Relaxed structures: amorphous Si52Al35Ca13 oxynitride with 50% N

A learned potential made each cell by melting and quenching, and DFT then relaxed it at 0 K.

A cell of the glass, with its volume free (Al15Ca6N29O29Si22), relaxed in r2SCAN+rVV10:
101
Lattice="10.5643 0 0 0 10.5643 0 0 0 10.5643" pbc="T T T"
N 6.928 1.304 0.225
N 4.348 7.778 0.231
Si 5.308 9.111 0.299
Si 4.261 6.053 0.453
O 9.777 6.392 0.547
N 9.243 0.085 0.719
N 2.946 0.354 0.753
O 0.751 4.315 0.852
Si 1.294 10.536 0.871
N 0.876 8.955 1.057
Al 7.511 10.225 1.065
Ca 7.538 6.69 1.157
N 9.02 2.629 1.433
O 4.486 2.491 1.719
Ca 2.174 2.949 1.707
Si 0.094 5.543 1.657
N 6.723 4.094 1.783
N 5.6 9.956 1.783
Al 4.309 0.728 1.949
O 0.76 1.123 1.975
Si 9.672 1.143 1.965
N 4.026 5.163 2.01
N 1.477 6.478 2.311
Si 5.153 3.806 2.443
O 7.848 8.905 2.358
Si 8.26 3.729 2.525
Si 1.176 8.161 2.466
N 9.508 4.967 2.892
O 5.898 7.506 3.032
O 2.511 8.865 3.142
Si 6.383 9.069 3.064
Si 2.746 5.634 3.181
O 9.15 0.713 3.45
N 3.667 0.755 3.641
O 0.042 8.23 3.659
N 1.963 4.303 3.879
N 7.926 2.954 4.084
N 5.038 3.309 4.196
Al 0.144 4.316 4.311
Si 2.827 9.992 4.258
O 6.746 5.225 4.386
Al 5.513 6.472 4.379
O 6.428 9.942 4.386
Ca 8.67 7.033 4.542
N 3.696 6.143 4.645
Si 8.992 1.769 4.727
Si 4.174 1.878 4.787
N 10.518 2.534 4.918
Si 6.643 3.702 4.909
N 1.412 10.5 5.106
Al 0.442 8.923 5.213
O 3.682 9.082 5.315
O 2.678 2.377 5.497
Al 3.009 4.371 5.543
O 10.247 5.622 5.5
Si 1.191 1.568 5.603
O 6.467 7.286 5.604
Al 6.566 0.262 5.877
Al 3.287 7.454 5.904
O 9.45 8.764 5.919
N 5.066 1.322 6.086
O 1.45 7.606 6.114
N 8.317 1.053 6.168
O 6.825 3.461 6.552
O 1.935 5.133 6.73
Si 0.7 6.156 6.664
Al 8.706 9.922 6.936
O 4.057 3.945 7.047
Si 6.125 7.747 7.094
O 0.806 1.483 7.201
N 6.76 9.43 7.191
Ca 4.221 10.008 7.25
Al 5.315 2.72 7.368
N 4.433 7.571 7.385
Al 7.992 2.396 7.806
O 0.048 6.324 8.105
O 6.49 1.463 8.158
O 7.064 7.156 8.297
O 3.002 0.911 8.486
Si 1.51 1.606 8.644
N 9.198 9.514 8.693
Al 3.37 4.087 8.763
Al 7.546 8.752 8.815
O 1.82 3.15 9.036
Al 3.653 7.408 9.047
O 2.649 8.945 9.03
N 9.252 1.783 9.07
N 4.922 2.967 9.37
Ca 10.27 4.48 9.441
N 7.84 3.736 9.462
Si 9.717 0.259 9.642
Si 5.713 1.383 9.635
Ca 0.356 7.939 9.647
N 3.247 5.698 9.663
N 4.912 10.342 9.675
Si 3.175 10.365 9.731
N 0.869 0.475 9.789
Al 6.277 4.056 10.299
Si 8.279 2.358 10.419
O 6.955 8.839 10.478
O 5.795 5.693 10.557

A cell of the glass, with its volume free (Al14Ca5N28O28Si22), relaxed in r2SCAN+rVV10:
97
Lattice="10.5469 0 0 0 10.5469 0 0 0 10.5469" pbc="T T T"
Si 9.358 2.749 0.068
N 5.119 2.65 0.191
Si 10.407 0.179 0.407
Al 5.211 5.283 0.513
Al 2.599 0.793 0.682
Al 3.471 3.138 0.836
O 5.614 10.442 1.001
O 3.385 7.56 1.234
N 8.943 10.227 1.242
N 8.527 6.174 1.413
Si 10.121 6.959 1.419
N 1.07 0.53 1.512
Al 8.004 1.262 1.5
Si 5.341 1.481 1.488
O 3.596 4.753 1.525
N 9.513 2.319 1.789
N 0.816 5.881 1.808
O 5.783 6.253 1.897
N 3.682 1.664 2.032
Al 2.53 6.304 2.1
O 10.014 8.169 2.522
N 6.636 1.638 2.587
Si 7.276 5.919 2.61
Si 0.284 1.508 2.65
Ca 4.94 8.423 2.727
Si 9.316 9.599 2.793
Ca 9.832 4.348 3.009
O 1.062 2.815 3.216
N 7.174 4.355 3.26
Ca 4.768 4.813 3.585
N 10.286 0.197 3.701
O 3.34 6.748 3.656
Al 3.893 1.557 3.92
Si 6.756 2.825 3.857
N 7.268 7.033 3.904
O 8.241 9.356 4.077
O 4.615 10.496 4.114
O 5.125 2.799 4.299
Al 1.655 3.269 4.841
O 2.753 4.635 4.869
Si 8.492 7.828 4.889
Si 0.114 9.802 5.102
N 2.602 1.795 5.178
Si 3.082 6.231 5.216
N 10.2 8.113 5.222
N 7.608 2.386 5.282
O 0.108 3.832 5.432
O 5.121 8.401 5.373
Al 6.159 7.008 5.506
O 1.656 9.862 5.614
Si 5.144 9.987 5.568
O 4.759 5.895 5.707
Al 8.102 0.705 5.863
O 6.583 10.448 6.072
O 9.718 0.003 6.264
Si 2.393 0.614 6.321
N 2.184 6.978 6.32
N 7.79 7.183 6.373
Si 0.588 7.376 6.578
O 4.066 0.177 6.683
Si 7.579 2.977 6.937
Si 10.409 4.321 6.977
N 8.609 4.283 7.214
N 10.278 6.025 7.164
Si 8.547 6.026 7.428
O 8.267 1.544 7.525
Ca 4.135 4.683 7.637
N 1.464 0.912 7.732
Al 4.951 1.484 7.875
N 0.176 8.498 7.89
O 3.532 2.515 8.045
N 6.144 3.026 7.967
N 1.111 3.76 8.014
Al 10.466 10.394 7.979
Si 1.935 2.381 8.484
N 5.876 0.309 8.873
Al 7.637 0.668 8.95
O 8.804 9.899 8.876
N 8.144 6.561 9.002
Al 9.048 8.13 9.05
O 2.292 7.54 9.279
Si 0.931 8.319 9.418
O 4.192 5.735 9.69
Si 6.464 3.114 9.768
Ca 0.98 5.345 9.77
O 0.763 9.908 9.838
O 10.197 1.48 9.903
O 5.209 8.388 9.891
Si 5.059 9.982 10.016
Al 3.797 7.423 10.092
O 3.471 10.349 10.136
O 2.248 2.43 10.245
N 9.538 4.312 10.182
N 7.753 2.018 10.282
Si 8.263 5.435 10.335
N 6.758 4.656 10.361
N 10.311 7.567 10.371

A cell of the glass, with its volume free (Al15Ca6N29O29Si22), relaxed in r2SCAN+rVV10:
101
Lattice="10.8441 0 0 0 10.8441 0 0 0 10.8441" pbc="T T T"
Si 0.261 4.32 0.147
O 10.528 5.815 0.195
O 4.332 0.086 0.275
Ca 3.591 2.528 0.295
Ca 0.634 7.811 0.284
N 1.942 4.275 0.475
O 7.29 5.428 0.566
N 4.612 4.966 0.741
Al 1.123 0.044 0.901
Si 3.007 5.521 0.852
O 6.867 0.768 1.021
O 9.161 8.01 1.046
O 10.453 3.288 1.207
Si 6.588 2.408 1.357
O 1.707 1.517 1.484
Si 5.324 0.277 1.575
O 5.49 7.527 1.593
Ca 8.594 10.248 1.556
Si 5.062 5.997 2.01
O 0.827 9.576 1.982
Si 7.557 4.873 2.102
N 5.028 1.922 2.175
N 7.707 3.219 2.283
Al 0.676 2.6 2.426
N 3.284 6.092 2.515
Si 8.975 7.379 2.555
O 8.873 5.716 2.678
N 5.445 9.992 2.736
Si 5.981 8.434 2.903
N 6.241 5.446 3.077
N 7.637 8.204 3.28
Si 0.631 9.06 3.516
O 1.654 3.623 3.605
N 10.213 7.955 3.561
Si 4.557 2.118 3.833
Al 2.885 4.802 3.871
Al 3.229 7.329 3.938
O 8.873 10.608 3.882
O 3.091 1.425 4.123
N 10.79 1.877 4.087
O 4.368 3.8 4.162
N 4.971 7.812 4.203
N 2.193 8.758 4.178
Ca 9.045 3.544 4.532
Al 8.85 8.879 4.584
Al 5.818 4.854 4.715
Si 10.004 0.526 4.788
Al 1.675 2.221 4.842
N 0.284 10.101 4.934
N 5.568 1.45 5.003
Ca 4.515 10.254 4.973
N 2.857 6.039 5.176
O 6.944 3.727 5.453
Si 5.67 7.588 5.681
Si 1.521 9.203 5.703
Si 6.019 2.527 6.149
O 9.246 0.98 6.207
N 5.755 6.002 6.287
N 8.891 8.525 6.362
N 6.112 8.945 6.434
Si 1.911 6.389 6.515
O 2.499 10.247 6.513
O 0.821 5.175 6.603
N 1.09 7.884 6.64
N 2.009 2.237 6.719
N 4.771 3.332 7.031
N 9.601 3.711 7.014
O 7.111 2.027 7.32
Al 10.263 7.966 7.436
Si 7.56 8.942 7.375
Si 2.039 0.666 7.467
Al 4.414 5.111 7.47
Si 8.333 0.818 7.615
Si 10.518 4.919 7.723
Si 3.474 2.514 7.779
N 2.88 6.1 7.92
Al 6.639 6.196 7.996
Al 10.708 2.402 8.076
Al 8.144 3.351 8.051
N 0.518 0.612 8.226
O 9.947 6.363 8.171
N 7.836 10.302 8.291
O 7.474 7.627 8.431
N 3.416 0.917 8.481
O 9.044 1.904 8.72
O 7.357 4.729 8.763
O 3.224 3.585 8.995
N 5.152 5.979 9.05
O 10.601 8.823 9.043
N 0.379 4.043 9.139
O 3.946 8.655 9.093
Si 3.744 7.05 9.198
Al 2.126 4.919 9.374
Si 0.224 10.325 9.436
Al 3.604 10.285 9.655
Ca 8.666 6.694 10.151
O 1.801 10.112 10.229
Al 5.989 4.755 10.337
N 2.62 6.6 10.421
O 6.136 2.997 10.72
O 10.394 10.837 10.843

A cell of the glass, with its volume free (Al15Ca5N29O28Si22), relaxed in r2SCAN+rVV10:
99
Lattice="10.4969 0 0 0 10.4969 0 0 0 10.4969" pbc="T T T"
N 8.081 7.57 0.04
Al 7.424 5.878 0.217
Si 6.091 10.12 0.158
Ca 4.79 3.205 0.276
N 0.883 6.087 0.639
Al 2.655 6.452 0.869
O 5.205 8.936 0.964
Si 3.589 9.225 1.136
O 10.055 9.28 1.204
N 7.336 10.279 1.294
Si 1.949 2.301 1.386
N 6.633 4.729 1.411
Al 8.391 8.776 1.398
Al 8.348 3.92 1.454
O 8.108 2.28 1.639
O 0.88 3.495 1.558
O 3.318 5.051 1.805
N 2.808 7.982 1.892
Al 0.614 5.188 2.155
N 1.523 0.915 2.329
N 3.41 2.578 2.403
O 3.905 10.395 2.355
Si 7.893 0.926 2.457
Al 0.156 10.245 2.502
O 9.349 4.971 2.636
Si 6.179 4.964 3.041
O 8.006 8.25 3.014
Si 3.04 1.054 3.121
Si 3.411 4.102 3.147
O 9.266 0.498 3.161
Ca 5.761 9.418 3.17
O 6.163 6.584 3.284
Al 2.051 7.813 3.507
O 6.766 0.87 3.682
N 1.374 6.097 3.662
O 0.596 8.915 3.703
N 4.777 4.508 4.015
N 7.321 4.153 4.084
Si 8.781 4.98 4.213
Si 7.281 7.425 4.178
O 2.088 3.784 4.396
N 3.135 1.063 4.849
O 3.081 8.493 4.846
Si 1.263 5.163 5.034
O 10.149 4.458 5.068
N 8.321 6.409 5.053
O 6.217 8.243 5.076
Si 0.058 8.938 5.25
Al 7.064 1.158 5.42
Al 5.978 3.916 5.387
O 8.967 9.154 5.417
Al 1.88 2.34 5.524
O 8.437 2.115 5.656
Ca 4.467 6.845 5.665
Al 2.806 9.945 5.833
O 0.327 7.46 5.947
N 5.713 2.254 6.083
N 0.97 10.109 6.05
Si 4.178 1.724 6.378
O 0.467 2.504 6.543
Al 9.345 3.253 6.479
N 2.003 5.559 6.611
N 6.112 5.37 6.669
Si 7.761 6.084 6.676
N 6.96 10.299 6.729
N 3.035 2.865 6.823
Si 8.237 9.191 6.88
N 3.92 0.262 7.301
N 8.663 4.797 7.32
Si 1.059 6.909 7.306
N 7.767 7.626 7.512
Al 5.422 9.605 7.577
O 4.325 8.161 7.703
Si 0.657 9.935 7.707
Si 2.691 4.181 7.846
O 9.532 9.587 7.934
N 1.63 8.426 8.069
Si 0.453 2.35 8.286
Si 5.658 4.952 8.279
N 9.244 2.516 8.441
Ca 7.19 1.347 8.501
O 0.14 6.339 8.488
N 1.12 0.796 8.598
N 4.127 4.512 8.688
N 1.271 3.778 8.794
Si 8.421 3.968 8.786
O 6.722 3.728 8.9
Si 3.167 8.274 8.917
Si 7.161 7.813 9.122
Al 2.87 0.726 9.206
N 6.411 9.332 9.166
O 6.341 6.24 9.254
Al 0.295 5.065 9.759
O 3.227 6.926 9.776
N 3.151 9.613 10.016
Ca 0.098 8.003 10.069
O 5.494 1.072 10.184
N 8.896 4.672 10.271
O 2.722 2.002 10.459

A cell of the glass, with its volume free (Al15Ca6N29O29Si22), relaxed in r2SCAN+rVV10:
101
Lattice="10.5923 0 0 0 10.5923 0 0 0 10.5923" pbc="T T T"
Ca 6.924 8.997 0.091
O 6.456 3.663 0.165
O 6.675 6.64 0.171
N 9.512 9.391 0.237
Si 10.284 3.788 0.251
N 2.013 7.919 0.305
N 1.396 0.528 0.432
N 9.891 2.081 0.622
Al 7.893 2.606 0.602
N 8.758 4.429 0.718
N 4.081 2.218 0.884
N 4.202 5.576 0.981
O 1.227 3.442 1.054
Al 3.15 3.866 1.116
Al 1.438 9.406 1.286
Si 0.812 1.802 1.412
Si 5.663 6.452 1.465
Al 3.107 7.061 1.49
Si 4.329 9.474 1.637
Si 9.296 8.626 1.79
N 9.485 6.853 1.937
N 4.829 7.887 1.936
N 7.197 1.76 2.063
Si 8.482 5.447 2.087
Al 5.33 1.758 2.178
O 2.875 9.568 2.332
N 7.802 9.063 2.386
O 5.376 10.471 2.436
O 6.843 5.89 2.479
N 0.238 8.89 2.588
Al 7.25 0.098 2.818
N 1.928 6.577 2.813
O 1.049 1.553 2.972
O 2.63 3.932 3.026
Si 0.291 7.17 2.979
O 8.743 4.701 3.474
Si 2.695 5.425 3.745
O 4.866 2.072 3.833
O 4.298 5.829 4.014
Al 1.454 2.835 4.078
Ca 8.159 2.804 4.306
Ca 8.088 6.788 4.543
N 10.35 6.914 4.531
Ca 5.054 8.873 4.466
O 7.33 0.503 4.556
Ca 1.274 9.586 4.663
O 3.495 10.399 4.794
O 10.552 3.153 4.909
Si 4.036 1.323 4.98
N 2.003 5.148 5.285
N 2.703 2.346 5.413
Si 4.918 5.776 5.534
Si 0.657 6.283 5.748
O 7.012 8.785 5.774
Si 7.722 10.24 5.885
O 9.37 10.183 5.911
N 6.541 5.636 5.972
Si 2.826 3.904 6.176
O 4.365 7.234 6.195
O 1.544 7.621 6.201
O 1.059 0.445 6.439
O 4.91 1.212 6.358
N 4.407 4.389 6.423
Al 10.531 3.56 6.611
N 10.333 5.401 6.905
Si 10.15 0.477 7.078
O 7.135 3.18 7.102
O 7.437 0.541 7.228
Al 2.117 1.615 7.164
O 9.778 2.073 7.21
Si 6.044 4.434 7.16
Al 2.916 7.331 7.175
N 1.723 3.473 7.445
Ca 6.523 7.412 7.675
Si 4.661 0.787 7.916
O 4.964 9.721 8.013
Si 7.21 1.869 8.17
O 2.586 8.65 8.427
N 3.103 1.014 8.527
Si 9.956 5.828 8.511
N 2.448 6.145 8.57
N 10.138 10.317 8.562
N 5.72 4.981 8.726
N 5.661 1.753 8.837
O 8.38 5.67 8.759
O 8 8.543 8.769
Si 1.922 4.464 8.861
N 10.54 7.434 8.911
Si 9.525 8.837 9.177
Si 4.062 9.001 9.196
O 4.71 7.514 9.268
Si 1.597 7.502 9.362
O 8.176 1.963 9.467
N 0.292 4.633 9.494
Al 4.2 5.723 9.557
N 3.248 3.994 9.77
Al 4.982 3.088 9.908
Al 7.201 5.113 9.944
Al 10.133 0.494 10.209
Al 3.163 0.927 10.385
N 4.241 9.94 10.589

A cell of the glass, with its volume free (Al15Ca5N29O30Si23), relaxed in r2SCAN+rVV10:
102
Lattice="10.6792 0 0 0 10.6792 0 0 0 10.6792" pbc="T T T"
N 0.823 7.722 0.257
Si 3.796 8.852 0.305
O 5.17 9.786 0.327
O 6.771 6.179 0.354
N 4.187 7.156 0.352
O 6.11 3.757 0.646
O 7.993 9.109 0.844
Al 5.559 2.005 0.863
Al 8.065 7.299 0.902
O 9.425 6.174 1.01
Ca 1.896 2.922 1.121
O 10.022 2.768 1.34
N 7.114 1.123 1.359
N 2.444 9.252 1.403
Al 6.618 10.061 1.416
Al 6.623 5.039 1.861
Si 3.83 6.276 1.917
Si 1.39 7.902 1.858
Al 8.744 1.593 1.994
N 4.155 2.022 2.041
O 3.566 4.595 1.975
Si 9.831 3.967 2.541
N 8.19 4.199 2.527
O 0.494 4.869 2.535
N 5.357 6.353 2.606
N 2.376 6.82 2.717
O 9.743 0.43 2.777
N 7.829 7.176 2.789
N 0.027 8.399 2.802
O 6.033 9.254 2.887
Si 4.351 3.457 2.961
O 1.671 1.864 3.182
O 5.859 3.965 3.255
Si 6.237 7.591 3.303
Si 9.288 7.642 3.528
Al 3.371 1.305 3.58
Si 10.254 9.875 3.645
O 10.02 3.017 3.893
Al 1.217 5.772 3.975
Al 7.399 3.965 4.172
O 3.979 10.51 4.32
Si 0.871 2.666 4.363
Ca 2.606 8.744 4.371
N 8.934 9.089 4.409
N 3.78 2.923 4.467
O 9.969 6.494 4.564
Al 5.508 9.667 4.62
O 0.785 10.142 4.723
O 1.477 4.205 4.827
N 5.589 7.827 4.891
O 7.535 2.478 5.113
O 1.945 6.773 5.34
N 7.476 5.32 5.409
Al 5.89 6.188 5.63
N 6.717 10.467 5.714
N 0.938 1.991 5.868
Al 8.72 6.531 5.912
Si 8.253 9.572 5.902
Si 4.306 3.334 5.991
Si 6.735 1.438 6.064
Al 0.397 0.339 6.252
N 4.757 4.964 6.317
O 5.31 2.127 6.43
N 9.305 0.036 6.6
Al 1.47 3.528 6.584
N 8.148 8.091 6.753
Si 2.023 7.185 6.887
O 2.722 8.682 6.866
Ca 8.456 3.669 7.034
O 0.111 4.512 7.041
N 3.166 3.404 7.45
O 0.522 7.147 7.509
O 7.424 1.588 7.568
O 8.884 5.96 7.691
Si 3.952 5.001 7.824
O 3.846 0.33 7.887
O 2.874 6.212 7.854
N 1.191 10.654 7.851
Si 8.808 0.792 8.029
Si 10.534 5.738 8.05
Si 2.654 9.897 8.024
Si 7.929 7.477 8.337
Al 3.492 1.924 8.7
N 9.898 1.861 8.748
N 6.294 7.538 8.803
Ca 5.884 10.482 8.809
O 7.296 3.862 8.958
O 8.153 10.379 9.078
Si 0.595 0.933 9.157
N 4.868 5.064 9.265
N 0.096 5.298 9.605
N 2.818 9.268 9.595
O 1.935 1.83 9.676
N 5.039 2.167 9.683
Si 5.858 3.686 9.655
N 9.06 7.709 9.653
Si 5.509 6.572 9.959
Ca 9.107 3.736 10.208
Al 9.166 9.505 10.21
N 0.14 10.389 10.347
Si 10.295 6.675 10.422
Si 1.413 9.304 10.598
